Relaxed structures from a DFT study of an O vacancy holding one H in amorphous In-Ga oxide (In:Ga = 1:2)

They can include metastable forms and reference structures, such as a clean host or a free molecule. Learned potentials proposed many of the starting structures, and made any amorphous part.

A periodic cell (Ga48HIn24O107, charge -1), relaxed in HSE06:
180
Lattice="13.0972 0 0 0 13.0972 0 0 0 13.0972" pbc="T T T"
O 0.702 6.068 0.145
O 10.587 9.396 0.07
O 0.343 10.664 0.275
Ga 10.256 11.21 0.313
O 8.366 10.893 0.428
Ga 13.057 1.899 0.558
O 2.859 8.792 0.622
O 11.172 12.786 0.646
In 4.613 0.286 0.915
Ga 2.738 3.417 0.855
O 3.402 5.46 0.869
O 5.757 11.606 0.93
Ga 8.379 6.1 0.994
O 6.65 5.747 1.153
O 6.347 1.522 1.285
O 12.789 8.233 1.295
Ga 11.058 4.205 1.379
O 0.693 0.539 1.508
O 3.22 1.689 1.5
O 11.524 2.448 1.505
O 8.997 7.816 1.609
O 9.3 4.648 1.761
In 10.037 1.024 1.885
Ga 13.067 6.483 1.892
Ga 7.047 10.868 2.025
In 12.855 11.813 1.951
In 10.928 8.736 2.243
O 10.968 10.846 2.309
O 3.277 12.269 2.304
O 12.52 4.782 2.426
In 1.767 8.861 2.406
O 6.768 9.085 2.435
Ga 2.15 0.613 2.626
O 2.415 3.945 2.678
Ga 3.015 5.698 2.657
O 1.57 6.845 2.813
Ga 6.777 2.101 2.926
O 8.546 1.625 3.236
O 11.528 7.008 3.206
O 8.238 11.845 3.24
Ga 8.194 8.231 3.319
O 3.585 9.4 3.265
O 0.698 10.321 3.287
O 6.723 3.843 3.406
Ga 8.41 4.621 3.448
O 10.869 0.154 3.624
O 4.483 6.296 3.591
Ga 3.917 11.164 3.606
O 5.733 11.211 3.725
O 8.366 6.386 3.788
In 5.209 8.272 3.759
O 9.6 9.346 3.946
Ga 10.059 11.493 3.854
O 0.431 12.785 3.895
O 5.893 0.943 4.079
O 0.321 2.603 4.239
Ga 13.012 4.393 4.18
O 2.655 1.258 4.272
Ga 2.248 3.117 4.399
Ga 6.875 12.421 4.415
Ga 12.388 1.055 4.644
O 9.574 3.883 4.584
Ga 1.052 11.312 4.824
Ga 9.218 2.086 4.901
O 4.082 3.238 4.874
In 5.374 4.812 4.851
O 7.034 8.081 4.85
Ga 4.327 1.43 5.022
O 1.575 4.812 5
Ga 11.16 6.783 4.982
O 2.903 11.539 5.133
O 11.878 5.115 5.442
O 10.97 2.062 5.458
O 11.938 8.332 5.648
Ga 7.962 6.608 5.73
O 10.65 11.36 5.659
O 4.902 9.005 5.779
O 7.122 4.997 5.922
O 9.684 7.154 6.029
O 2.065 7.972 6.003
In 10.041 9.327 6.149
O 7.286 12.585 6.144
O 8.007 2.037 6.255
Ga 10.845 3.766 6.264
O 12.883 0.436 6.401
O 4.444 5.828 6.43
O 0.597 10.469 6.374
O 4.625 0.316 6.455
Ga 0.393 8.639 6.499
Ga 6.596 9.058 6.493
O 8.097 10.128 6.46
In 2.409 5.939 6.573
Ga 6.469 1.015 6.942
Ga 3.508 8.803 6.909
Ga 3.41 12.08 6.87
O 2.383 2.31 7.043
O 5.747 2.729 7.037
Ga 11.44 12.46 6.967
Ga 7.537 3.65 7.279
O 9.396 4.346 7.26
O 7.184 7.49 7.334
Ga 1.132 1.122 7.584
O 3.739 10.475 7.735
Ga 7.527 11.462 7.69
O 10.432 0.674 7.794
O 11.914 3.237 7.811
O 1.955 12.595 7.837
In 4.012 2.853 8.172
O 1.44 5.06 8.185
O 0.259 7.955 8.2
In 5.501 6.255 8.261
O 3.558 7.607 8.312
O 10.08 9.141 8.265
O 6.367 10.073 8.302
O 11.543 5.794 8.473
O 12.03 11.566 8.46
O 6.647 13.081 8.497
In 0.923 10.846 8.6
Ga 12.85 4.564 8.704
O 7.162 4.971 8.694
Ga 9.762 5.309 8.734
Ga 11.56 1.711 8.853
O 7.869 2.588 8.925
O 4.194 4.773 8.995
O 8.814 11.752 9.043
In 8.138 8.364 9.114
In 8.761 0.799 9.16
O 0.263 1.474 9.227
In 11.531 7.769 9.208
Ga 4.852 10.549 9.349
In 1.928 8.35 9.578
Ga 2.546 4.99 9.741
O 9.54 6.91 9.669
In 10.558 10.729 9.701
O 4.057 12.252 9.719
O 4.843 1.849 9.769
O 6.422 7.407 9.802
Ga 5.663 0.183 10.221
Ga 7.664 3.944 10.15
O 10.422 1.463 10.286
O 2.453 3.236 10.289
O 9.486 4.458 10.394
O 11.944 9.434 10.436
O 13.025 4.079 10.524
H 1.227 11.806 10.539
O 1.897 6.414 10.637
O 4.27 9.33 10.669
O 8.708 9.572 10.796
O 6.079 11.367 10.813
Ga 0.869 2.309 10.935
Ga 2.622 12.456 10.88
O 7.536 0.483 10.953
O 11.801 6.796 11.247
Ga 5.44 7.929 11.178
Ga 3.826 2.182 11.283
In 8.066 11.539 11.264
O 2.313 1.055 11.445
Ga 10.108 5.891 11.437
O 1.363 8.755 11.62
O 10.166 11.956 11.55
O 6.883 3.71 11.782
O 4.485 6.535 11.794
Ga 12.829 5.3 11.909
Ga 10.731 0.733 11.972
O 5.106 0.804 12.045
O 12.503 1.431 11.969
In 12.444 8.791 12.332
O 8.778 6.669 12.386
In 5.068 10.48 12.443
O 3.19 11.435 12.399
In 7.225 1.79 12.535
O 6.359 8.839 12.506
O 4.106 3.386 12.644
In 2.547 6.941 12.61
Ga 1.954 10.121 12.735
O 11.196 4.88 12.789
In 8.482 8.755 12.758
In 5.371 5.008 12.906
O 1.126 3.169 13.018
O 9.254 1.38 13.06

A periodic cell (Ga48HIn24O107, charge +1), relaxed in r2SCAN:
180
Lattice="13.0972 0 0 0 13.0972 0 0 0 13.0972" pbc="T T T"
O 10.511 9.348 0.117
O 0.713 6.049 0.215
O 0.243 10.591 0.323
Ga 10.228 11.176 0.334
O 2.635 8.736 0.427
O 8.322 10.872 0.433
Ga 13.073 1.881 0.528
O 11.173 12.754 0.632
In 4.604 0.311 0.907
Ga 2.708 3.398 0.931
O 5.721 11.605 0.915
Ga 8.39 6.044 0.991
O 3.489 5.275 1.084
O 6.32 1.601 1.236
O 6.653 5.733 1.184
O 12.753 8.181 1.347
Ga 11.061 4.162 1.403
O 0.71 0.514 1.472
O 11.554 2.413 1.514
O 3.225 1.695 1.552
O 9.017 7.749 1.652
O 9.306 4.606 1.778
In 10.043 0.997 1.876
Ga 13.078 6.459 1.994
Ga 7.014 10.838 2.017
In 12.803 11.831 2
In 10.912 8.695 2.341
O 10.934 10.808 2.305
O 3.253 12.249 2.272
In 1.731 8.875 2.37
O 6.783 9.034 2.412
O 12.474 4.782 2.482
Ga 2.126 0.603 2.658
O 2.227 3.838 2.791
O 1.631 6.84 2.781
Ga 6.818 2.111 2.884
Ga 2.956 5.536 2.895
O 3.63 9.37 3.083
O 8.569 1.596 3.238
O 8.258 11.822 3.209
Ga 8.195 8.202 3.349
O 6.785 3.831 3.446
O 11.7 7.104 3.423
O 0.664 10.294 3.357
Ga 8.461 4.629 3.484
Ga 3.945 11.124 3.536
O 10.942 0.094 3.578
O 4.447 6.231 3.736
In 5.202 8.206 3.725
O 5.765 11.174 3.688
O 8.458 6.386 3.859
Ga 10.044 11.458 3.856
O 0.486 12.8 3.882
O 5.934 0.888 3.972
O 9.601 9.323 4.011
Ga 13.093 4.394 4.194
O 2.642 1.163 4.341
O 0.324 2.602 4.433
Ga 6.911 12.393 4.392
Ga 12.367 1.033 4.626
O 9.634 3.87 4.6
Ga 2.24 3.03 4.676
O 4.139 3.158 4.771
Ga 1.098 11.342 4.848
Ga 4.379 1.348 4.883
Ga 9.205 2.081 4.91
In 5.438 4.722 4.921
O 7.018 8.044 4.867
O 1.667 4.889 4.993
O 2.97 11.442 5.106
Ga 11.277 6.792 5.175
O 10.951 2.002 5.471
O 11.972 5.094 5.505
O 4.887 9.053 5.723
O 10.644 11.355 5.654
Ga 8.015 6.61 5.768
O 7.186 5 5.979
O 2.035 7.999 6.021
O 11.999 8.293 6.041
O 9.729 7.154 6.135
O 7.328 12.604 6.115
Ga 10.883 3.74 6.23
In 10.056 9.336 6.222
O 8.006 2.062 6.27
O 4.677 0.313 6.39
O 12.85 0.424 6.38
O 4.471 5.613 6.547
Ga 6.582 9.054 6.483
O 8.104 10.107 6.495
O 0.674 10.632 6.495
In 2.46 5.96 6.607
Ga 0.495 8.812 6.666
Ga 3.496 8.849 6.833
Ga 3.449 12.085 6.823
Ga 6.466 1.045 6.911
O 2.285 2.596 6.859
Ga 11.357 12.51 6.942
O 5.767 2.783 7.038
Ga 7.603 3.662 7.326
O 9.48 4.343 7.288
Ga 1.086 1.315 7.414
O 7.196 7.506 7.366
Ga 7.49 11.472 7.665
O 2.055 12.878 7.657
O 10.363 0.727 7.764
O 11.966 3.265 7.812
O 3.454 10.44 7.798
In 4.008 2.927 8.12
O 3.637 7.568 8.191
O 6.221 10.129 8.174
O 1.467 5.25 8.311
In 5.572 6.205 8.291
O 10.14 9.143 8.342
O 11.678 5.924 8.422
O 11.928 11.604 8.446
O 6.644 0.008 8.466
O 0.586 8.576 8.526
Ga 12.89 4.594 8.717
O 7.284 5.021 8.735
Ga 9.876 5.363 8.715
In 0.889 11.356 8.66
Ga 11.515 1.733 8.831
O 7.881 2.599 8.964
O 0.234 1.422 9.128
In 8.19 8.302 9.149
O 8.754 11.71 9.053
In 8.723 0.769 9.162
O 4.248 4.776 9.152
In 11.673 7.852 9.237
Ga 4.805 10.519 9.315
O 4.075 12.244 9.572
O 4.776 1.824 9.706
O 9.659 6.924 9.719
In 2.336 8.127 9.711
In 10.518 10.749 9.747
Ga 2.574 4.933 9.848
O 6.424 7.414 9.844
Ga 5.62 0.176 10.163
O 2.397 3.142 10.182
Ga 7.777 3.971 10.181
O 10.409 1.431 10.28
O 9.615 4.457 10.371
O 13.03 4.06 10.524
O 4.142 9.185 10.558
O 11.951 9.497 10.567
Ga 2.492 12.335 10.584
H 0.401 9.535 10.716
Ga 0.821 2.208 10.834
O 1.999 6.375 10.83
O 8.679 9.524 10.833
O 5.995 11.27 10.776
O 7.478 0.416 10.941
Ga 3.754 2.092 11.239
Ga 5.44 7.871 11.239
O 1.193 9.143 11.226
O 2.224 0.916 11.297
O 11.901 6.787 11.285
In 7.991 11.48 11.285
Ga 10.164 5.898 11.448
O 10.116 11.929 11.565
O 6.959 3.708 11.799
O 12.505 1.399 11.938
O 4.543 6.468 11.929
Ga 10.725 0.695 11.964
O 5.052 0.773 12.002
Ga 12.883 5.191 11.992
O 3.089 11.414 12.213
O 8.787 6.639 12.384
In 4.968 10.495 12.443
In 7.244 1.757 12.499
In 12.311 8.638 12.451
O 6.273 8.866 12.537
O 3.994 3.367 12.562
Ga 1.83 10.198 12.681
O 11.216 4.874 12.821
In 8.423 8.721 12.818
In 2.664 6.699 12.86
O 9.261 1.364 13.043
O 1.106 3.202 13.023
In 5.428 4.842 12.954

A periodic cell (Ga48HIn24O107, charge +1), relaxed in HSE06:
180
Lattice="13.0972 0 0 0 13.0972 0 0 0 13.0972" pbc="T T T"
O 10.496 9.373 0.132
O 0.729 6.015 0.202
O 0.249 10.578 0.314
Ga 10.208 11.192 0.341
O 2.609 8.708 0.426
O 8.312 10.882 0.435
Ga 13.073 1.857 0.54
O 11.16 12.749 0.654
In 4.626 0.3 0.914
Ga 2.742 3.366 0.891
O 5.714 11.591 0.918
O 3.5 5.292 1.007
Ga 8.392 6.066 1.005
O 6.341 1.566 1.248
O 6.665 5.708 1.153
O 12.721 8.155 1.322
Ga 11.06 4.175 1.387
O 0.694 0.489 1.494
O 3.227 1.661 1.534
O 11.55 2.427 1.495
O 9.016 7.768 1.662
O 9.316 4.631 1.786
In 10.054 1.011 1.887
Ga 13.09 6.455 1.973
Ga 7.008 10.843 2.03
In 12.812 11.802 1.998
O 10.953 10.807 2.335
O 3.259 12.229 2.261
In 10.913 8.696 2.351
In 1.759 8.859 2.368
O 6.785 9.045 2.439
O 12.458 4.799 2.486
Ga 2.138 0.571 2.639
O 2.313 3.867 2.729
Ga 3.009 5.577 2.795
O 1.644 6.836 2.76
Ga 6.814 2.107 2.895
O 3.643 9.358 3.091
O 8.572 1.612 3.236
O 8.253 11.822 3.228
O 0.702 10.285 3.328
O 6.772 3.829 3.441
O 11.722 7.127 3.438
Ga 8.201 8.212 3.364
Ga 8.446 4.628 3.48
Ga 3.944 11.115 3.532
O 10.915 0.12 3.606
O 4.479 6.239 3.677
In 5.218 8.212 3.743
O 5.758 11.201 3.677
O 8.408 6.383 3.848
Ga 10.048 11.471 3.868
O 0.464 12.773 3.899
O 5.925 0.915 4.01
O 9.608 9.324 4.016
Ga 13.03 4.384 4.211
O 2.651 1.194 4.298
O 0.32 2.595 4.332
Ga 6.899 12.408 4.395
Ga 2.243 3.059 4.5
Ga 12.373 1.037 4.634
O 9.606 3.879 4.612
O 4.115 3.185 4.812
Ga 1.099 11.318 4.84
Ga 4.363 1.376 4.931
Ga 9.211 2.085 4.909
In 5.424 4.744 4.903
O 7.025 8.057 4.881
O 1.617 4.84 4.977
O 2.966 11.453 5.09
Ga 11.278 6.811 5.178
O 10.958 2.036 5.472
O 11.935 5.097 5.515
O 4.898 9.049 5.731
O 10.646 11.356 5.667
Ga 8.004 6.608 5.769
O 7.157 5.005 5.977
O 9.716 7.176 6.099
O 2.041 7.942 6.079
O 11.998 8.284 6.077
O 7.313 12.592 6.12
In 10.057 9.34 6.231
O 8.01 2.061 6.267
Ga 10.843 3.755 6.253
O 4.662 0.302 6.402
O 12.845 0.456 6.399
O 4.468 5.728 6.484
Ga 6.594 9.053 6.497
O 8.115 10.105 6.521
O 0.689 10.598 6.481
In 2.446 5.881 6.575
Ga 0.506 8.787 6.683
Ga 3.52 8.802 6.846
Ga 3.439 12.062 6.817
Ga 6.478 1.033 6.913
Ga 11.369 12.514 6.949
O 2.312 2.559 6.963
O 5.763 2.755 7.041
Ga 7.58 3.662 7.32
O 9.445 4.395 7.29
O 7.204 7.506 7.374
Ga 1.105 1.292 7.461
Ga 7.496 11.473 7.676
O 2.034 12.827 7.655
O 10.374 0.718 7.785
O 3.472 10.42 7.78
O 11.901 3.293 7.855
In 4.022 2.875 8.14
O 3.687 7.593 8.244
O 6.228 10.136 8.175
O 1.447 5.237 8.288
In 5.552 6.213 8.282
O 10.141 9.144 8.353
O 11.938 11.595 8.443
O 6.662 0.012 8.475
O 11.681 5.942 8.455
O 0.588 8.589 8.546
Ga 12.878 4.595 8.729
O 7.205 4.984 8.736
Ga 9.895 5.364 8.73
In 0.885 11.32 8.665
Ga 11.515 1.735 8.848
O 7.909 2.599 8.95
O 4.201 4.767 9.062
O 8.764 11.72 9.063
In 8.73 0.774 9.173
O 0.231 1.457 9.153
In 11.666 7.868 9.249
In 8.19 8.299 9.158
Ga 4.804 10.514 9.301
O 4.085 12.232 9.575
O 4.789 1.815 9.732
O 9.652 6.928 9.719
In 2.345 8.137 9.705
In 10.523 10.758 9.743
Ga 2.558 4.923 9.817
O 6.429 7.417 9.835
Ga 5.631 0.164 10.174
Ga 7.761 3.96 10.167
O 10.406 1.43 10.291
O 2.405 3.161 10.261
O 9.586 4.481 10.378
O 13.039 4.093 10.536
O 4.154 9.199 10.563
O 11.945 9.509 10.568
Ga 2.502 12.316 10.579
H 0.418 9.523 10.713
O 2.012 6.381 10.794
O 8.671 9.53 10.835
O 6.016 11.278 10.769
Ga 0.835 2.218 10.879
O 7.486 0.421 10.953
Ga 5.447 7.884 11.227
O 1.194 9.129 11.223
O 2.233 0.896 11.279
Ga 3.761 2.069 11.257
O 11.873 6.826 11.298
In 8.005 11.487 11.271
Ga 10.136 5.923 11.451
O 10.117 11.932 11.57
O 6.959 3.684 11.788
O 4.551 6.472 11.896
O 5.053 0.742 12.013
Ga 10.719 0.699 11.974
O 12.499 1.392 11.952
Ga 12.848 5.251 11.967
O 3.093 11.382 12.201
O 8.786 6.672 12.403
In 4.992 10.516 12.421
In 7.254 1.753 12.513
In 12.286 8.688 12.457
O 6.272 8.876 12.53
O 4.057 3.329 12.585
Ga 1.834 10.177 12.674
O 11.202 4.898 12.812
In 2.659 6.699 12.808
In 8.417 8.742 12.823
In 5.441 4.857 12.915
O 1.144 3.125 13.017
O 9.263 1.36 13.06

A periodic cell (Ga48HIn24O107, charge +1), relaxed in r2SCAN:
180
Lattice="13.0972 0 0 0 13.0972 0 0 0 13.0972" pbc="T T T"
O 0.99 3.398 0.016
O 10.648 9.291 0.019
O 0.633 6.233 0.13
Ga 10.308 11.118 0.281
O 2.94 8.781 0.441
O 8.386 10.825 0.409
Ga 13.053 1.913 0.525
O 11.233 12.725 0.575
In 4.594 0.324 0.906
O 0.803 10.609 0.913
O 5.756 11.618 0.886
Ga 2.707 3.482 0.953
O 3.451 5.335 1.049
Ga 8.397 6.054 0.959
O 6.67 5.708 1.144
O 6.315 1.609 1.24
Ga 11.078 4.19 1.443
O 12.752 8.243 1.367
O 0.663 0.607 1.543
O 3.169 1.745 1.474
O 11.537 2.431 1.524
O 9.005 7.777 1.619
In 10.07 0.96 1.848
O 9.327 4.644 1.776
Ga 0.004 6.539 2.038
Ga 7.035 10.846 1.988
O 10.91 10.796 2.239
In 12.786 11.892 2.163
In 10.902 8.696 2.301
In 1.651 9.101 2.322
O 3.319 12.358 2.323
O 6.746 9.059 2.388
O 12.531 4.824 2.466
Ga 2.13 0.672 2.665
O 1.663 6.983 2.732
O 2.265 3.926 2.814
Ga 6.841 2.115 2.881
Ga 2.95 5.653 2.864
O 3.55 9.468 3.142
O 8.598 1.583 3.213
O 8.256 11.837 3.19
Ga 8.154 8.224 3.313
O 6.79 3.837 3.432
O 11.678 7.115 3.42
O 11.053 0.025 3.497
Ga 8.454 4.652 3.467
O 0.492 10.243 3.618
Ga 3.94 11.199 3.59
O 4.476 6.301 3.662
In 5.143 8.303 3.729
O 5.763 11.177 3.71
O 8.4 6.411 3.824
Ga 10.03 11.409 3.821
O 0.585 12.846 3.93
O 5.947 0.911 3.982
O 9.579 9.344 3.981
Ga 0.018 4.429 4.197
O 2.684 1.259 4.322
O 0.341 2.637 4.441
Ga 6.91 12.401 4.389
Ga 12.398 1.054 4.606
O 9.635 3.89 4.573
Ga 2.265 3.103 4.699
O 4.162 3.228 4.834
O 6.984 8.088 4.843
Ga 4.406 1.411 4.897
Ga 9.192 2.109 4.888
In 5.429 4.818 4.874
Ga 1.091 11.357 4.948
O 1.664 4.947 5.019
Ga 11.275 6.804 5.178
O 2.965 11.502 5.158
O 10.947 1.994 5.414
O 11.958 5.1 5.487
O 10.623 11.356 5.631
Ga 7.979 6.638 5.734
O 4.846 9.074 5.762
O 7.173 5.014 5.958
O 9.701 7.16 6.098
O 1.996 8.039 6.074
O 11.971 8.29 6.086
O 7.306 12.602 6.12
O 7.976 2.066 6.225
Ga 10.895 3.731 6.213
In 10.028 9.337 6.196
O 4.668 0.365 6.408
O 12.829 0.411 6.364
O 4.48 5.804 6.475
Ga 6.551 9.065 6.476
O 8.081 10.108 6.5
O 0.675 10.663 6.613
In 2.447 6.009 6.661
Ga 0.459 8.84 6.72
O 2.264 2.622 6.843
Ga 6.461 1.05 6.92
Ga 3.467 8.857 6.899
Ga 3.473 12.112 6.869
Ga 11.331 12.501 6.929
O 5.765 2.789 7.065
Ga 7.579 3.654 7.295
O 9.465 4.272 7.262
O 7.175 7.51 7.332
Ga 1.064 1.333 7.358
O 10.318 0.722 7.726
Ga 7.452 11.474 7.666
O 2.069 12.932 7.665
O 11.995 3.219 7.776
O 3.463 10.468 7.834
In 3.984 2.87 8.118
O 6.22 10.113 8.21
O 1.42 5.242 8.318
In 5.562 6.207 8.263
O 3.524 7.586 8.272
O 10.129 9.154 8.316
O 11.603 5.84 8.354
O 6.617 0.008 8.474
O 11.903 11.633 8.468
O 0.471 8.543 8.583
Ga 12.852 4.577 8.735
O 7.299 5.02 8.715
Ga 9.781 5.332 8.68
In 0.891 11.451 8.683
Ga 11.483 1.71 8.786
O 7.866 2.585 8.948
O 4.216 4.766 9.048
O 8.71 11.723 9.043
O 0.201 1.337 9.074
In 8.153 8.316 9.106
In 8.701 0.761 9.172
In 11.583 7.767 9.153
Ga 4.8 10.518 9.357
O 9.584 6.902 9.634
O 4.073 12.26 9.572
O 4.784 1.829 9.722
In 10.446 10.764 9.697
Ga 2.573 4.931 9.816
O 6.398 7.418 9.798
In 2.211 8.164 9.812
O 2.395 3.119 10.122
Ga 5.614 0.171 10.188
Ga 7.754 3.951 10.166
O 10.421 1.397 10.263
O 9.601 4.415 10.35
H 12.782 9.72 10.419
O 13.025 3.963 10.519
O 4.125 9.19 10.59
O 11.858 9.47 10.591
Ga 2.52 12.331 10.624
Ga 0.806 2.132 10.701
O 2.014 6.327 10.843
O 8.705 9.539 10.78
O 5.964 11.269 10.831
O 7.47 0.404 10.956
O 11.858 6.709 11.116
Ga 3.745 2.107 11.24
Ga 5.442 7.869 11.214
O 2.206 0.929 11.3
In 7.961 11.464 11.334
Ga 10.241 5.79 11.437
O 1.13 9.008 11.457
O 10.119 11.91 11.534
O 6.938 3.692 11.783
Ga 10.746 0.665 11.948
O 12.532 1.42 11.927
O 4.556 6.458 11.886
O 5.038 0.81 12.015
Ga 13.061 4.859 12.17
O 3.112 11.421 12.198
O 8.888 6.602 12.367
In 12.426 8.262 12.395
In 7.249 1.753 12.508
O 3.927 3.425 12.528
O 6.351 8.842 12.483
In 4.944 10.4 12.511
In 8.516 8.693 12.744
Ga 1.922 10.123 12.689
O 11.294 4.818 12.825
In 2.682 6.802 12.837
In 5.413 4.855 12.921
O 9.274 1.33 13.03

A periodic cell (Ga48HIn24O107, charge +1), relaxed in HSE06:
180
Lattice="13.0972 0 0 0 13.0972 0 0 0 13.0972" pbc="T T T"
O 10.642 9.312 0.022
O 0.997 3.369 0.051
O 0.65 6.19 0.132
Ga 10.3 11.129 0.28
O 8.385 10.836 0.398
Ga 13.051 1.887 0.539
O 2.877 8.72 0.459
O 11.222 12.727 0.58
In 4.612 0.335 0.911
O 0.813 10.59 0.912
O 5.758 11.624 0.885
Ga 2.731 3.471 0.953
O 3.454 5.333 1.024
Ga 8.4 6.077 0.971
O 6.685 5.676 1.12
O 6.331 1.6 1.238
O 12.73 8.215 1.34
O 3.164 1.727 1.462
O 11.533 2.434 1.515
Ga 11.076 4.192 1.451
O 0.656 0.584 1.562
O 8.999 7.8 1.62
O 9.337 4.671 1.787
In 10.08 0.964 1.853
Ga 0.007 6.529 2.024
Ga 7.029 10.853 1.994
In 12.807 11.862 2.166
In 10.902 8.702 2.293
In 1.665 9.076 2.316
O 10.93 10.8 2.252
O 3.335 12.359 2.314
O 6.747 9.071 2.407
O 12.52 4.828 2.484
Ga 2.14 0.655 2.656
O 1.654 6.972 2.741
O 2.324 3.94 2.808
Ga 2.976 5.678 2.822
Ga 6.845 2.118 2.882
O 3.566 9.458 3.131
O 8.605 1.597 3.207
O 8.254 11.838 3.197
Ga 8.159 8.24 3.321
O 6.78 3.836 3.432
O 11.672 7.125 3.406
O 11.036 0.039 3.511
Ga 8.437 4.66 3.465
O 0.524 10.227 3.601
Ga 3.942 11.189 3.573
O 4.488 6.309 3.651
In 5.153 8.305 3.739
O 5.761 11.199 3.697
O 8.352 6.417 3.81
Ga 10.035 11.415 3.823
O 0.569 12.822 3.945
O 5.948 0.927 3.992
O 9.585 9.354 3.975
Ga 13.084 4.421 4.219
O 2.694 1.275 4.297
O 0.344 2.631 4.397
Ga 6.906 12.412 4.387
Ga 12.398 1.057 4.608
Ga 2.272 3.118 4.629
O 9.608 3.904 4.582
O 6.99 8.108 4.85
Ga 4.404 1.421 4.915
Ga 9.193 2.121 4.884
O 4.158 3.235 4.862
In 5.414 4.827 4.875
Ga 1.097 11.333 4.942
O 1.632 4.912 5.038
O 2.967 11.499 5.137
Ga 11.268 6.821 5.16
O 10.949 2.026 5.41
O 11.928 5.109 5.488
O 10.623 11.357 5.634
Ga 7.966 6.645 5.732
O 4.848 9.054 5.769
O 7.148 5.026 5.956
O 9.688 7.184 6.056
O 1.989 8.003 6.113
O 11.965 8.297 6.072
O 7.303 12.595 6.118
O 7.981 2.071 6.223
Ga 10.867 3.749 6.227
In 10.027 9.342 6.199
O 4.672 0.348 6.399
O 12.819 0.438 6.372
O 4.461 5.825 6.47
Ga 6.556 9.068 6.485
O 8.089 10.106 6.521
O 0.689 10.636 6.606
In 2.433 5.972 6.658
Ga 0.451 8.818 6.731
Ga 3.472 12.096 6.847
Ga 6.474 1.043 6.916
O 2.289 2.593 6.886
Ga 3.472 8.831 6.904
Ga 11.335 12.504 6.926
O 5.769 2.767 7.069
Ga 7.565 3.66 7.293
O 9.441 4.319 7.262
O 7.171 7.512 7.337
Ga 1.084 1.314 7.367
O 2.06 12.895 7.645
O 10.323 0.715 7.734
Ga 7.46 11.479 7.671
O 11.943 3.246 7.811
O 3.481 10.46 7.812
In 4.001 2.857 8.12
O 6.221 10.129 8.199
O 1.41 5.219 8.316
In 5.54 6.21 8.266
O 3.529 7.598 8.299
O 10.136 9.16 8.32
O 11.612 5.856 8.392
O 6.633 0.018 8.476
O 11.913 11.634 8.458
O 0.455 8.527 8.59
O 7.23 4.993 8.719
Ga 9.806 5.333 8.696
In 0.892 11.434 8.673
Ga 11.484 1.709 8.784
Ga 12.844 4.577 8.76
O 7.899 2.592 8.939
O 4.187 4.756 9.015
O 8.72 11.738 9.046
O 0.203 1.36 9.069
In 8.145 8.309 9.11
In 8.709 0.77 9.179
In 11.565 7.781 9.177
Ga 4.798 10.515 9.338
O 9.565 6.907 9.611
O 4.08 12.247 9.581
O 4.768 1.82 9.729
In 10.453 10.776 9.681
Ga 2.561 4.921 9.808
O 6.381 7.432 9.787
In 2.2 8.169 9.809
Ga 5.618 0.172 10.185
O 2.389 3.131 10.195
Ga 7.746 3.951 10.157
O 10.43 1.39 10.264
O 9.585 4.441 10.362
H 12.787 9.742 10.428
O 13.03 3.967 10.542
O 4.136 9.205 10.589
O 11.861 9.504 10.589
Ga 2.528 12.308 10.624
Ga 0.81 2.118 10.707
O 2.04 6.339 10.824
O 8.697 9.543 10.771
O 5.997 11.285 10.802
O 7.475 0.414 10.962
O 11.809 6.767 11.129
Ga 5.438 7.881 11.213
O 2.206 0.906 11.286
Ga 3.742 2.093 11.254
In 7.985 11.476 11.311
O 1.117 9.017 11.442
Ga 10.242 5.797 11.459
O 10.125 11.914 11.527
O 6.94 3.671 11.773
O 12.536 1.417 11.936
O 4.572 6.462 11.89
Ga 10.745 0.667 11.952
O 5.03 0.788 12.016
Ga 13.076 4.799 12.217
O 3.118 11.38 12.188
O 8.899 6.625 12.383
In 12.411 8.295 12.388
In 7.268 1.754 12.514
O 6.349 8.863 12.473
In 4.991 10.454 12.465
O 3.963 3.4 12.552
In 8.518 8.712 12.737
Ga 1.933 10.09 12.694
O 11.3 4.816 12.831
In 2.68 6.777 12.813
In 5.427 4.854 12.899
O 9.28 1.331 13.039
